Relaxed structures from a DFT study of these cases:
- MoOCl4 adsorbed on bare WC(0001), ending in W
- the reaction MoOCl4 → MoOCl3* + Cl* on bare WC(0001), ending in W
- the reaction MoOCl4 → MoCl4* + O* on bare WC(0001), ending in W

They can include metastable forms and reference structures, such as a clean host or a free molecule. Learned potentials proposed many of the starting structures, and made any amorphous part.

A slab (C36Cl4MoOW48), relaxed in r2SCAN+rVV10 with the first 36 atoms held:
90
Lattice="10.0706 0 0 -5.0353 8.7213 0 0 0 27.5" pbc="T T F"
W 0 0 6
W 5.035 0 6
W 2.518 1.454 6
W 7.553 1.454 6
W 0 2.907 6
W 5.035 2.907 6
W -2.518 4.361 6
W 2.518 4.361 6
W 0 5.814 6
W 5.035 5.814 6
W -2.518 7.268 6
W 2.518 7.268 6
C 1.678 0 7.416
C 6.714 0 7.416
C -0.839 1.454 7.416
C 4.196 1.454 7.416
C 1.678 2.907 7.416
C 6.714 2.907 7.416
C -0.839 4.361 7.416
C 4.196 4.361 7.416
C -3.357 5.814 7.416
C 1.678 5.814 7.416
C -0.839 7.268 7.416
C 4.196 7.268 7.416
W 0 0 8.833
W 5.035 0 8.833
W 2.518 1.454 8.833
W 7.553 1.454 8.833
W 0 2.907 8.833
W 5.035 2.907 8.833
W -2.518 4.361 8.833
W 2.518 4.361 8.833
W 0 5.814 8.833
W 5.035 5.814 8.833
W -2.518 7.268 8.833
W 2.518 7.268 8.833
C 4.192 1.452 10.249
C -0.843 4.361 10.249
C 1.681 5.817 10.246
C 1.679 8.72 10.249
C -0.838 1.45 10.255
C 1.68 2.906 10.251
C 6.715 2.909 10.254
C 4.199 4.363 10.252
C -3.354 5.815 10.263
C -0.848 7.268 10.256
C 4.2 7.271 10.262
C -3.357 8.72 10.266
W 0.002 0.004 11.689
W 5.031 -0.001 11.659
W 2.519 1.451 11.673
W 7.552 1.451 11.661
W 0 2.909 11.658
W 5.036 2.899 11.66
W 2.524 4.364 11.653
W 7.551 4.361 11.679
W 0.002 5.808 11.656
W 5.041 5.817 11.673
W -2.527 7.266 11.695
W 2.518 7.271 11.664
C 4.204 1.448 13.1
C -0.838 1.457 13.106
C 1.674 2.915 13.081
C 6.708 2.901 13.093
C 4.204 4.337 13.074
C -0.826 4.366 13.086
C -3.344 5.793 13.149
C 1.672 5.817 13.08
C -0.845 7.255 13.072
C 4.193 7.29 13.127
C 1.667 8.718 13.084
C 1.681 0 13.169
W 7.539 1.43 14.427
W 0.007 2.949 14.425
W 2.491 4.355 14.426
W 0.039 5.825 14.447
W 2.49 7.256 14.449
W -0.023 0.07 14.512
W 2.559 1.549 14.464
W 5.026 2.902 14.452
W 7.545 4.282 14.528
W 5.004 5.741 14.475
W 0.026 8.714 14.455
W -2.471 7.219 14.587
O -0.714 7.267 15.677
Cl 1.763 0.207 16.309
Cl 4.089 7.259 16.302
Mo 6.466 5.668 16.533
Cl -1.871 4.162 16.972
Cl 6.135 6.217 18.792

A slab (C36Cl4MoOW48), relaxed in r2SCAN+rVV10 with the first 36 atoms held:
90
Lattice="10.0706 0 0 -5.0353 8.7213 0 0 0 27.5" pbc="T T F"
W 0 0 6
W 5.035 0 6
W 2.518 1.454 6
W 7.553 1.454 6
W 0 2.907 6
W 5.035 2.907 6
W -2.518 4.361 6
W 2.518 4.361 6
W 0 5.814 6
W 5.035 5.814 6
W -2.518 7.268 6
W 2.518 7.268 6
C 1.678 0 7.416
C 6.714 0 7.416
C -0.839 1.454 7.416
C 4.196 1.454 7.416
C 1.678 2.907 7.416
C 6.714 2.907 7.416
C -0.839 4.361 7.416
C 4.196 4.361 7.416
C -3.357 5.814 7.416
C 1.678 5.814 7.416
C -0.839 7.268 7.416
C 4.196 7.268 7.416
W 0 0 8.833
W 5.035 0 8.833
W 2.518 1.454 8.833
W 7.553 1.454 8.833
W 0 2.907 8.833
W 5.035 2.907 8.833
W -2.518 4.361 8.833
W 2.518 4.361 8.833
W 0 5.814 8.833
W 5.035 5.814 8.833
W -2.518 7.268 8.833
W 2.518 7.268 8.833
C 1.679 0.002 10.255
C 6.714 0.001 10.251
C -0.837 1.457 10.266
C 4.193 1.455 10.253
C 1.675 2.907 10.266
C 6.717 2.911 10.257
C -0.839 4.359 10.268
C 4.194 4.361 10.253
C -3.352 5.811 10.254
C 1.677 5.812 10.257
C -0.838 7.263 10.262
C 4.195 7.27 10.252
W 5.033 0 11.657
W 10.069 0.001 11.664
W 2.516 1.455 11.669
W 7.549 1.457 11.667
W 0.001 2.905 11.687
W 5.036 2.912 11.656
W -2.511 4.36 11.682
W 2.519 4.362 11.672
W 0 5.811 11.678
W 5.039 5.813 11.653
W -2.52 7.265 11.665
W 2.514 7.266 11.659
C 1.675 0.004 13.097
C 9.214 1.442 13.128
C 4.194 1.467 13.084
C 1.69 2.916 13.139
C 6.72 2.926 13.111
C 4.2 4.364 13.085
C -3.345 5.798 13.103
C 1.686 5.807 13.112
C -0.851 7.28 13.106
C 4.187 7.259 13.08
C 1.675 8.713 13.081
C -0.839 4.348 13.172
W 5.064 0.074 14.442
W 7.471 1.426 14.442
W 5.045 2.914 14.427
W 5.035 5.817 14.425
W 2.531 7.243 14.438
W -2.586 7.29 14.443
W 2.557 1.43 14.464
W 0.019 2.858 14.526
W 2.578 4.422 14.483
W 0.005 5.84 14.506
W 5.047 8.634 14.457
W 7.531 4.369 14.568
Cl 9.097 1.263 16.268
Cl -0.93 7.473 16.26
Cl 1.934 2.89 16.358
O -2.2 4.33 16.613
Mo -0.421 4.439 16.607
Cl 0.829 5.217 18.403

A slab (C36Cl4MoOW48), relaxed in r2SCAN+rVV10 with the first 36 atoms held:
90
Lattice="10.0706 0 0 -5.0353 8.7213 0 0 0 27.5" pbc="T T F"
W 0 0 6
W 5.035 0 6
W 2.518 1.454 6
W 7.553 1.454 6
W 0 2.907 6
W 5.035 2.907 6
W -2.518 4.361 6
W 2.518 4.361 6
W 0 5.814 6
W 5.035 5.814 6
W -2.518 7.268 6
W 2.518 7.268 6
C 1.678 0 7.416
C 6.714 0 7.416
C -0.839 1.454 7.416
C 4.196 1.454 7.416
C 1.678 2.907 7.416
C 6.714 2.907 7.416
C -0.839 4.361 7.416
C 4.196 4.361 7.416
C -3.357 5.814 7.416
C 1.678 5.814 7.416
C -0.839 7.268 7.416
C 4.196 7.268 7.416
W 0 0 8.833
W 5.035 0 8.833
W 2.518 1.454 8.833
W 7.553 1.454 8.833
W 0 2.907 8.833
W 5.035 2.907 8.833
W -2.518 4.361 8.833
W 2.518 4.361 8.833
W 0 5.814 8.833
W 5.035 5.814 8.833
W -2.518 7.268 8.833
W 2.518 7.268 8.833
C 6.711 0.002 10.249
C 1.675 2.908 10.246
C 1.675 5.813 10.249
C 1.679 -0.001 10.255
C -0.838 1.452 10.251
C 4.198 1.455 10.25
C 6.713 2.907 10.257
C -0.839 4.364 10.263
C 4.198 4.362 10.25
C -3.355 5.816 10.265
C -0.842 7.265 10.262
C 4.197 7.267 10.252
W 0 0.004 11.665
W 5.036 0 11.667
W 7.551 1.448 11.667
W 2.515 1.458 11.657
W -0.001 2.907 11.67
W 5.035 2.903 11.668
W 2.519 4.362 11.656
W 7.55 4.362 11.68
W -0.002 5.813 11.686
W 5.038 5.812 11.671
W -2.512 7.272 11.689
W 2.518 7.265 11.656
C 1.684 0.014 13.096
C 6.712 0 13.083
C 9.227 1.445 13.093
C 4.197 1.457 13.084
C 1.689 2.916 13.068
C 6.703 2.873 13.102
C -0.832 4.37 13.132
C 4.19 4.368 13.089
C -3.354 5.834 13.13
C 1.682 5.815 13.073
C -0.838 7.255 13.141
C 4.194 7.273 13.09
W 5.02 0.018 14.434
W 2.554 1.478 14.436
W 2.533 4.365 14.439
W 2.491 7.274 14.418
W 7.588 1.377 14.472
W 0.035 2.89 14.491
W 4.983 2.91 14.467
W 7.487 4.311 14.463
W 4.976 5.839 14.461
W -2.532 7.356 14.526
W 5.033 8.715 14.46
W 0.1 5.804 14.566
O -1.737 5.781 15.704
Cl 6.715 2.781 16.372
Cl 5.813 7.249 16.405
Mo -0.937 4.03 16.523
Cl 0.731 5.638 17.087
Cl -0.497 2.609 18.274

A slab (C36Cl4MoOW48), relaxed in r2SCAN+rVV10 with the first 36 atoms held:
90
Lattice="10.0706 0 0 -5.0353 8.7213 0 0 0 27.5" pbc="T T F"
W 0 0 6
W 5.035 0 6
W 2.518 1.454 6
W 7.553 1.454 6
W 0 2.907 6
W 5.035 2.907 6
W -2.518 4.361 6
W 2.518 4.361 6
W 0 5.814 6
W 5.035 5.814 6
W -2.518 7.268 6
W 2.518 7.268 6
C 1.678 0 7.416
C 6.714 0 7.416
C -0.839 1.454 7.416
C 4.196 1.454 7.416
C 1.678 2.907 7.416
C 6.714 2.907 7.416
C -0.839 4.361 7.416
C 4.196 4.361 7.416
C -3.357 5.814 7.416
C 1.678 5.814 7.416
C -0.839 7.268 7.416
C 4.196 7.268 7.416
W 0 0 8.833
W 5.035 0 8.833
W 2.518 1.454 8.833
W 7.553 1.454 8.833
W 0 2.907 8.833
W 5.035 2.907 8.833
W -2.518 4.361 8.833
W 2.518 4.361 8.833
W 0 5.814 8.833
W 5.035 5.814 8.833
W -2.518 7.268 8.833
W 2.518 7.268 8.833
C 4.194 1.455 10.249
C 4.195 4.359 10.249
C 1.675 0.002 10.253
C 6.715 0.002 10.252
C -0.837 1.456 10.265
C 1.677 2.907 10.267
C 6.717 2.907 10.26
C -0.837 4.358 10.265
C -3.356 5.813 10.252
C 1.675 5.812 10.253
C -0.838 7.262 10.252
C 4.198 7.274 10.253
W -0.002 0.007 11.677
W 7.557 1.45 11.675
W 2.522 1.452 11.67
W 0.004 2.907 11.699
W 5.033 2.907 11.661
W -2.514 4.365 11.673
W 2.522 4.361 11.669
W -0.001 5.808 11.676
W 5.037 5.818 11.654
W -2.521 7.27 11.657
W 2.515 7.267 11.655
W 0.001 8.718 11.654
C 4.21 1.46 13.087
C 1.722 2.907 13.115
C 6.717 2.906 13.097
C 4.21 4.354 13.088
C 1.668 5.819 13.112
C 6.699 5.834 13.067
C -0.841 7.262 13.088
C 4.194 7.276 13.089
C -3.368 8.712 13.118
C 1.665 8.705 13.07
C 9.224 1.448 13.156
C -0.847 4.367 13.154
W 5.009 5.836 14.421
W -2.54 7.271 14.433
W 2.489 7.257 14.425
W -0.02 8.701 14.421
W 2.596 1.396 14.461
W 7.5 1.403 14.492
W 5.061 2.907 14.462
W 2.596 4.417 14.461
W 7.489 4.404 14.482
W -0.022 5.877 14.497
W 5.011 8.664 14.5
W 0.036 2.912 14.551
O 6.723 2.9 15.747
Cl 1.882 2.905 16.237
Mo -1.404 2.982 16.54
Cl -1.434 5.528 16.623
Cl 8.685 0.451 16.653
Cl -0.326 3.052 18.59

A slab (C36Cl4MoOW48), relaxed in r2SCAN+rVV10 with the first 36 atoms held:
90
Lattice="10.0706 0 0 -5.0353 8.7213 0 0 0 27.5" pbc="T T F"
W 0 0 6
W 5.035 0 6
W 2.518 1.454 6
W 7.553 1.454 6
W 0 2.907 6
W 5.035 2.907 6
W -2.518 4.361 6
W 2.518 4.361 6
W 0 5.814 6
W 5.035 5.814 6
W -2.518 7.268 6
W 2.518 7.268 6
C 1.678 0 7.416
C 6.714 0 7.416
C -0.839 1.454 7.416
C 4.196 1.454 7.416
C 1.678 2.907 7.416
C 6.714 2.907 7.416
C -0.839 4.361 7.416
C 4.196 4.361 7.416
C -3.357 5.814 7.416
C 1.678 5.814 7.416
C -0.839 7.268 7.416
C 4.196 7.268 7.416
W 0 0 8.833
W 5.035 0 8.833
W 2.518 1.454 8.833
W 7.553 1.454 8.833
W 0 2.907 8.833
W 5.035 2.907 8.833
W -2.518 4.361 8.833
W 2.518 4.361 8.833
W 0 5.814 8.833
W 5.035 5.814 8.833
W -2.518 7.268 8.833
W 2.518 7.268 8.833
C 1.677 -0.001 10.251
C 6.715 0.001 10.254
C 4.196 1.455 10.254
C 9.228 1.453 10.254
C 1.676 2.907 10.252
C 6.713 2.908 10.257
C -0.835 4.36 10.255
C 4.197 4.358 10.254
C -3.36 5.818 10.255
C 1.679 5.812 10.251
C -0.838 7.271 10.255
C 4.197 7.265 10.252
W 5.037 0.004 11.67
W 2.515 1.454 11.664
W 7.554 1.456 11.674
W 0.002 2.904 11.674
W 5.037 2.91 11.675
W -2.516 4.364 11.662
W 2.518 4.354 11.668
W 0.007 5.814 11.667
W 5.031 5.814 11.674
W -2.521 7.274 11.667
W 2.52 7.266 11.663
W 5.029 8.718 11.668
C 1.665 0 13.082
C 6.724 -0.001 13.1
C 4.19 1.462 13.1
C 9.223 1.453 13.107
C 1.655 2.898 13.112
C 6.724 2.926 13.126
C -0.801 4.342 13.102
C 4.2 4.353 13.107
C 1.685 5.803 13.081
C 6.678 5.839 13.102
C 4.2 7.243 13.111
C -0.83 7.283 13.114
W 2.504 1.432 14.439
W 2.51 4.335 14.447
W -2.475 4.437 14.397
W 2.506 7.245 14.438
W 5.017 8.702 14.447
W 5.045 0.016 14.459
W 7.561 1.427 14.48
W -0.01 2.856 14.547
W 5.009 2.901 14.481
W 0.037 5.828 14.46
W 4.995 5.781 14.547
W -2.524 7.306 14.46
Cl -1.635 5.885 16.344
Cl 6.045 1.736 16.622
Cl -0.468 2.823 17.023
Cl 5.197 5.371 17.02
Mo 7.237 3.808 17.147
O 7.503 4.293 18.725

A slab (C36Cl4MoOW48), relaxed in r2SCAN+rVV10 with the first 36 atoms held:
90
Lattice="10.0706 0 0 -5.0353 8.7213 0 0 0 27.5" pbc="T T F"
W 0 0 6
W 5.035 0 6
W 2.518 1.454 6
W 7.553 1.454 6
W 0 2.907 6
W 5.035 2.907 6
W -2.518 4.361 6
W 2.518 4.361 6
W 0 5.814 6
W 5.035 5.814 6
W -2.518 7.268 6
W 2.518 7.268 6
C 1.678 0 7.416
C 6.714 0 7.416
C -0.839 1.454 7.416
C 4.196 1.454 7.416
C 1.678 2.907 7.416
C 6.714 2.907 7.416
C -0.839 4.361 7.416
C 4.196 4.361 7.416
C -3.357 5.814 7.416
C 1.678 5.814 7.416
C -0.839 7.268 7.416
C 4.196 7.268 7.416
W 0 0 8.833
W 5.035 0 8.833
W 2.518 1.454 8.833
W 7.553 1.454 8.833
W 0 2.907 8.833
W 5.035 2.907 8.833
W -2.518 4.361 8.833
W 2.518 4.361 8.833
W 0 5.814 8.833
W 5.035 5.814 8.833
W -2.518 7.268 8.833
W 2.518 7.268 8.833
C 1.68 2.904 10.25
C 6.715 2.912 10.249
C 1.676 5.815 10.25
C -0.838 1.452 10.25
C 4.195 1.45 10.253
C -0.841 4.362 10.253
C 4.201 4.367 10.254
C -3.358 5.818 10.267
C -0.846 7.269 10.266
C 4.199 7.267 10.257
C -3.355 8.716 10.266
C 1.674 8.72 10.252
W 2.517 1.448 11.669
W 7.549 1.457 11.653
W -0.002 2.906 11.657
W 5.039 2.911 11.656
W -2.518 4.367 11.674
W 2.522 4.362 11.651
W -0.003 5.811 11.669
W 5.041 5.818 11.685
W -2.519 7.269 11.7
W 2.517 7.266 11.659
W -0.005 8.72 11.673
W 5.031 8.719 11.673
C 6.71 0 13.088
C 4.204 1.457 13.099
C 9.223 1.46 13.082
C 1.676 2.911 13.077
C 6.725 2.928 13.078
C -0.848 4.355 13.104
C 4.208 4.361 13.087
C 1.684 5.812 13.081
C -0.837 7.259 13.149
C 4.194 7.265 13.116
C -3.372 8.72 13.137
C 6.702 5.808 13.176
W 7.547 1.449 14.421
W -0.003 2.925 14.43
W 5.022 2.895 14.42
W 2.515 4.334 14.412
W 0.069 5.759 14.449
W 2.52 7.284 14.432
W 5.079 0.042 14.478
W 9.971 0.034 14.464
W 2.534 1.529 14.462
W 7.547 4.29 14.527
W 4.981 5.783 14.562
W -2.532 7.264 14.562
Cl 1.567 0.241 16.28
Cl -0.659 7.184 16.318
O -2.47 4.443 16.626
Mo -3.338 5.949 16.769
Cl 4.455 5.483 17.039
Cl -3.273 6.995 18.846

A slab (C36Cl4MoOW48), relaxed in r2SCAN+rVV10 with the first 36 atoms held:
90
Lattice="10.0706 0 0 -5.0353 8.7213 0 0 0 27.5" pbc="T T F"
W 0 0 6
W 5.035 0 6
W 2.518 1.454 6
W 7.553 1.454 6
W 0 2.907 6
W 5.035 2.907 6
W -2.518 4.361 6
W 2.518 4.361 6
W 0 5.814 6
W 5.035 5.814 6
W -2.518 7.268 6
W 2.518 7.268 6
C 1.678 0 7.416
C 6.714 0 7.416
C -0.839 1.454 7.416
C 4.196 1.454 7.416
C 1.678 2.907 7.416
C 6.714 2.907 7.416
C -0.839 4.361 7.416
C 4.196 4.361 7.416
C -3.357 5.814 7.416
C 1.678 5.814 7.416
C -0.839 7.268 7.416
C 4.196 7.268 7.416
W 0 0 8.833
W 5.035 0 8.833
W 2.518 1.454 8.833
W 7.553 1.454 8.833
W 0 2.907 8.833
W 5.035 2.907 8.833
W -2.518 4.361 8.833
W 2.518 4.361 8.833
W 0 5.814 8.833
W 5.035 5.814 8.833
W -2.518 7.268 8.833
W 2.518 7.268 8.833
C 1.678 0 10.25
C -0.843 4.361 10.248
C 1.683 5.815 10.249
C -0.839 7.27 10.247
C 6.716 0.004 10.252
C 4.197 1.456 10.256
C 9.226 1.453 10.251
C 1.679 2.908 10.251
C 6.711 2.907 10.262
C 4.2 4.36 10.261
C 6.712 5.812 10.254
C 4.199 7.264 10.253
W 5.038 0.002 11.667
W 2.516 1.45 11.664
W 7.549 1.459 11.68
W -0.003 2.906 11.661
W 5.036 2.909 11.689
W 2.522 4.364 11.667
W 7.55 4.36 11.673
W 0.002 5.816 11.652
W 5.039 5.811 11.683
W -2.518 7.262 11.661
W 2.524 7.274 11.665
W 5.03 8.719 11.663
C 6.719 0.009 13.108
C 4.187 1.437 13.098
C 9.213 1.45 13.097
C 1.669 2.908 13.098
C -0.84 4.365 13.069
C 4.2 4.385 13.135
C 1.686 5.824 13.07
C 6.714 5.809 13.117
C -0.831 7.27 13.082
C 4.213 7.253 13.108
C -3.36 8.712 13.075
C 6.716 2.906 13.157
W 0.018 0.018 14.434
W -0.022 2.91 14.43
W 0.036 5.824 14.419
W -2.498 7.294 14.437
W 2.519 7.258 14.439
W 2.493 1.428 14.461
W 4.991 2.879 14.515
W -2.429 4.402 14.515
W 2.471 4.363 14.455
W 0.001 8.687 14.453
W 7.562 1.428 14.551
W 5.047 5.855 14.561
Cl 3.149 2.909 16.336
O -2.38 4.415 16.533
Mo 6.348 3.279 16.777
Cl 7.72 1.351 17.033
Cl 5.037 5.487 16.989
Cl 5.315 2.653 18.755

A slab (C36Cl4MoOW48), relaxed in r2SCAN+rVV10 with the first 36 atoms held:
90
Lattice="10.0706 0 0 -5.0353 8.7213 0 0 0 27.5" pbc="T T F"
W 0 0 6
W 5.035 0 6
W 2.518 1.454 6
W 7.553 1.454 6
W 0 2.907 6
W 5.035 2.907 6
W -2.518 4.361 6
W 2.518 4.361 6
W 0 5.814 6
W 5.035 5.814 6
W -2.518 7.268 6
W 2.518 7.268 6
C 1.678 0 7.416
C 6.714 0 7.416
C -0.839 1.454 7.416
C 4.196 1.454 7.416
C 1.678 2.907 7.416
C 6.714 2.907 7.416
C -0.839 4.361 7.416
C 4.196 4.361 7.416
C -3.357 5.814 7.416
C 1.678 5.814 7.416
C -0.839 7.268 7.416
C 4.196 7.268 7.416
W 0 0 8.833
W 5.035 0 8.833
W 2.518 1.454 8.833
W 7.553 1.454 8.833
W 0 2.907 8.833
W 5.035 2.907 8.833
W -2.518 4.361 8.833
W 2.518 4.361 8.833
W 0 5.814 8.833
W 5.035 5.814 8.833
W -2.518 7.268 8.833
W 2.518 7.268 8.833
C 1.675 0 10.252
C 6.712 0.003 10.266
C -0.842 1.456 10.262
C 4.199 1.451 10.256
C 1.675 2.906 10.255
C 6.717 2.906 10.26
C -0.839 4.36 10.26
C 4.198 4.357 10.25
C -3.356 5.814 10.253
C 1.676 5.818 10.252
C -0.837 7.269 10.263
C 4.193 7.271 10.252
W 10.064 0.007 11.667
W 2.517 1.452 11.659
W 7.553 1.456 11.684
W -0.003 2.909 11.674
W 5.043 2.904 11.666
W -2.515 4.363 11.668
W 2.52 4.358 11.653
W 0 5.813 11.673
W 5.035 5.813 11.653
W -2.522 7.268 11.663
W 2.513 7.268 11.671
W -0.002 8.719 11.684
C 1.666 0.004 13.089
C -0.826 1.477 13.138
C 4.192 1.456 13.106
C 1.694 2.906 13.087
C 6.722 2.929 13.125
C -0.84 4.355 13.121
C 4.201 4.354 13.083
C 1.682 5.813 13.097
C 6.713 5.803 13.085
C -0.847 7.263 13.139
C 4.2 7.269 13.088
C 1.668 8.709 13.13
W 2.521 1.479 14.436
W 2.54 4.36 14.419
W 5.031 5.818 14.428
W -2.606 7.263 14.444
W -5.001 8.693 14.447
W 4.99 0.039 14.512
W 7.568 1.505 14.518
W 0.038 2.946 14.539
W 5 2.919 14.451
W 7.533 4.382 14.522
W 0.034 5.775 14.453
W 2.564 7.222 14.464
Cl 1.721 8.676 16.234
Cl -0.974 7.186 16.259
O -2.414 4.33 16.603
Mo 8.263 2.691 16.758
Cl 0.505 2.937 17.019
Cl 8.082 1.46 18.711

A slab (C36Cl4MoOW48), relaxed in r2SCAN+rVV10 with the first 36 atoms held:
90
Lattice="10.0706 0 0 -5.0353 8.7213 0 0 0 27.5" pbc="T T F"
W 0 0 6
W 5.035 0 6
W 2.518 1.454 6
W 7.553 1.454 6
W 0 2.907 6
W 5.035 2.907 6
W -2.518 4.361 6
W 2.518 4.361 6
W 0 5.814 6
W 5.035 5.814 6
W -2.518 7.268 6
W 2.518 7.268 6
C 1.678 0 7.416
C 6.714 0 7.416
C -0.839 1.454 7.416
C 4.196 1.454 7.416
C 1.678 2.907 7.416
C 6.714 2.907 7.416
C -0.839 4.361 7.416
C 4.196 4.361 7.416
C -3.357 5.814 7.416
C 1.678 5.814 7.416
C -0.839 7.268 7.416
C 4.196 7.268 7.416
W 0 0 8.833
W 5.035 0 8.833
W 2.518 1.454 8.833
W 7.553 1.454 8.833
W 0 2.907 8.833
W 5.035 2.907 8.833
W -2.518 4.361 8.833
W 2.518 4.361 8.833
W 0 5.814 8.833
W 5.035 5.814 8.833
W -2.518 7.268 8.833
W 2.518 7.268 8.833
C 1.679 0.001 10.251
C 6.712 0.003 10.254
C 4.198 1.454 10.255
C 9.229 1.454 10.253
C 1.679 2.906 10.251
C 6.713 2.905 10.255
C -0.84 4.36 10.251
C 4.197 4.359 10.253
C -3.357 5.813 10.251
C 1.679 5.815 10.25
C -0.838 7.27 10.253
C 4.195 7.268 10.251
W -0.001 0.001 11.667
W 5.037 0.004 11.676
W 2.522 1.453 11.669
W 7.549 1.454 11.676
W -0.002 2.906 11.667
W 5.037 2.903 11.676
W 2.519 4.36 11.667
W 7.551 4.356 11.669
W 0 5.816 11.667
W 5.035 5.813 11.667
W -2.515 7.269 11.667
W 2.515 7.272 11.667
C 1.68 0.001 13.094
C 6.707 0.012 13.115
C 4.208 1.454 13.125
C 9.218 1.452 13.105
C 1.678 2.903 13.095
C 6.707 2.897 13.124
C -0.841 4.36 13.094
C 4.198 4.357 13.103
C -3.353 5.812 13.095
C 1.679 5.817 13.093
C -0.832 7.278 13.105
C 4.194 7.269 13.093
W 2.5 1.454 14.447
W 0.017 2.907 14.449
W -2.51 4.376 14.447
W 2.505 4.378 14.448
W -0.005 5.801 14.449
W 5.026 5.834 14.449
W -2.526 7.253 14.449
W 2.522 7.26 14.446
W -5.022 8.718 14.449
W 7.584 1.444 14.516
W 5.016 2.941 14.533
W -0.007 8.69 14.517
O 5.063 2.858 16.544
Cl 7.691 1.625 17.02
Cl -0.223 8.696 17.015
Mo 5.535 2.056 18.01
Cl 3.75 1.886 19.422
Cl 6.562 3.576 19.371

A slab (C36Cl4MoOW48), relaxed in r2SCAN+rVV10 with the first 36 atoms held:
90
Lattice="10.0706 0 0 -5.0353 8.7213 0 0 0 27.5" pbc="T T F"
W 0 0 6
W 5.035 0 6
W 2.518 1.454 6
W 7.553 1.454 6
W 0 2.907 6
W 5.035 2.907 6
W -2.518 4.361 6
W 2.518 4.361 6
W 0 5.814 6
W 5.035 5.814 6
W -2.518 7.268 6
W 2.518 7.268 6
C 1.678 0 7.416
C 6.714 0 7.416
C -0.839 1.454 7.416
C 4.196 1.454 7.416
C 1.678 2.907 7.416
C 6.714 2.907 7.416
C -0.839 4.361 7.416
C 4.196 4.361 7.416
C -3.357 5.814 7.416
C 1.678 5.814 7.416
C -0.839 7.268 7.416
C 4.196 7.268 7.416
W 0 0 8.833
W 5.035 0 8.833
W 2.518 1.454 8.833
W 7.553 1.454 8.833
W 0 2.907 8.833
W 5.035 2.907 8.833
W -2.518 4.361 8.833
W 2.518 4.361 8.833
W 0 5.814 8.833
W 5.035 5.814 8.833
W -2.518 7.268 8.833
W 2.518 7.268 8.833
C 6.716 0.002 10.25
C -3.354 5.81 10.249
C 1.676 0.003 10.253
C -0.835 1.459 10.266
C 4.192 1.454 10.25
C 1.673 2.908 10.266
C 6.715 2.908 10.253
C -0.836 4.36 10.267
C 4.194 4.361 10.25
C 1.676 5.812 10.256
C -0.836 7.26 10.254
C 4.197 7.272 10.252
W 0.002 0.005 11.673
W 2.513 1.457 11.669
W 7.551 1.458 11.669
W 0.002 2.908 11.7
W 5.035 2.909 11.657
W -2.512 4.358 11.674
W 2.517 4.366 11.673
W 0 5.807 11.685
W 5.04 5.817 11.653
W -2.516 7.263 11.656
W 2.517 7.269 11.659
W -0.001 8.716 11.651
C 4.201 1.454 13.077
C 9.223 1.456 13.149
C 1.685 2.921 13.137
C 6.713 2.917 13.103
C 4.206 4.364 13.082
C -3.344 5.795 13.078
C 1.676 5.817 13.116
C -0.845 7.257 13.087
C 4.197 7.271 13.088
C -3.358 8.713 13.099
C 1.674 8.718 13.081
C -0.839 4.374 13.176
W 5.014 0.015 14.412
W 7.47 1.421 14.449
W 5.052 2.9 14.43
W 5.034 5.821 14.421
W -2.522 7.286 14.42
W 2.53 7.258 14.432
W 2.576 1.4 14.462
W 2.597 4.431 14.464
W 7.494 4.403 14.528
W 5.049 8.664 14.479
W 0.005 2.924 14.563
W 0 5.875 14.563
Cl 9.065 1.344 16.323
Cl 1.947 2.882 16.278
O -2.481 4.296 16.624
Mo -0.743 4.263 16.771
Cl -0.014 6.466 17.038
Cl 0.137 3.671 18.843

A slab (C36Cl4MoOW48), relaxed in r2SCAN+rVV10 with the first 36 atoms held:
90
Lattice="10.0706 0 0 -5.0353 8.7213 0 0 0 27.5" pbc="T T F"
W 0 0 6
W 5.035 0 6
W 2.518 1.454 6
W 7.553 1.454 6
W 0 2.907 6
W 5.035 2.907 6
W -2.518 4.361 6
W 2.518 4.361 6
W 0 5.814 6
W 5.035 5.814 6
W -2.518 7.268 6
W 2.518 7.268 6
C 1.679 0 7.416
C 6.714 0 7.416
C -0.839 1.454 7.416
C 4.196 1.454 7.416
C 1.679 2.907 7.416
C 6.714 2.907 7.416
C -0.839 4.361 7.416
C 4.196 4.361 7.416
C -3.357 5.814 7.416
C 1.679 5.814 7.416
C -0.839 7.268 7.416
C 4.196 7.268 7.416
W 0 0 8.833
W 5.035 0 8.833
W 2.518 1.454 8.833
W 7.553 1.454 8.833
W 0 2.907 8.833
W 5.035 2.907 8.833
W -2.518 4.361 8.833
W 2.518 4.361 8.833
W 0 5.814 8.833
W 5.035 5.814 8.833
W -2.518 7.268 8.833
W 2.518 7.268 8.833
C 4.198 4.362 10.25
C 4.199 7.267 10.249
C 6.708 0.002 10.253
C 4.197 1.449 10.255
C -0.839 1.455 10.256
C 1.674 2.906 10.251
C 6.715 2.907 10.256
C -0.838 4.36 10.262
C -3.354 5.812 10.257
C 1.678 5.815 10.257
C -0.838 7.27 10.26
C -3.356 8.72 10.261
W 10.069 0.001 11.663
W 2.517 1.457 11.667
W 7.547 1.452 11.663
W 0 2.908 11.676
W 5.034 2.905 11.658
W -2.517 4.358 11.676
W 2.523 4.36 11.655
W -0.001 5.812 11.673
W 5.041 5.816 11.664
W -2.514 7.269 11.673
W 2.521 7.275 11.661
W -0.004 8.717 11.681
C 1.67 0.016 13.103
C 4.197 1.439 13.106
C 9.223 1.455 13.096
C 1.678 2.919 13.102
C 6.71 2.902 13.097
C -0.838 4.359 13.143
C 4.2 4.369 13.087
C 1.698 5.825 13.057
C 6.719 5.801 13.106
C -0.826 7.264 13.149
C 4.195 7.262 13.093
C 1.658 8.716 13.118
W 7.544 1.431 14.438
W 2.535 1.524 14.45
W 5.026 2.92 14.43
W 5.067 5.785 14.447
W 5.032 0.031 14.541
W 0.006 2.863 14.467
W 7.483 4.336 14.488
W 2.549 4.367 14.455
W 0.063 5.807 14.513
W -2.529 7.275 14.495
W 2.548 7.251 14.457
W 4.963 8.716 14.454
O 1.79 5.807 15.664
Cl 1.603 0.127 16.276
Cl -0.929 4.233 16.376
Mo -1.322 6.702 16.601
Cl 0.116 8.482 17.064
Cl -2.815 6.014 18.255
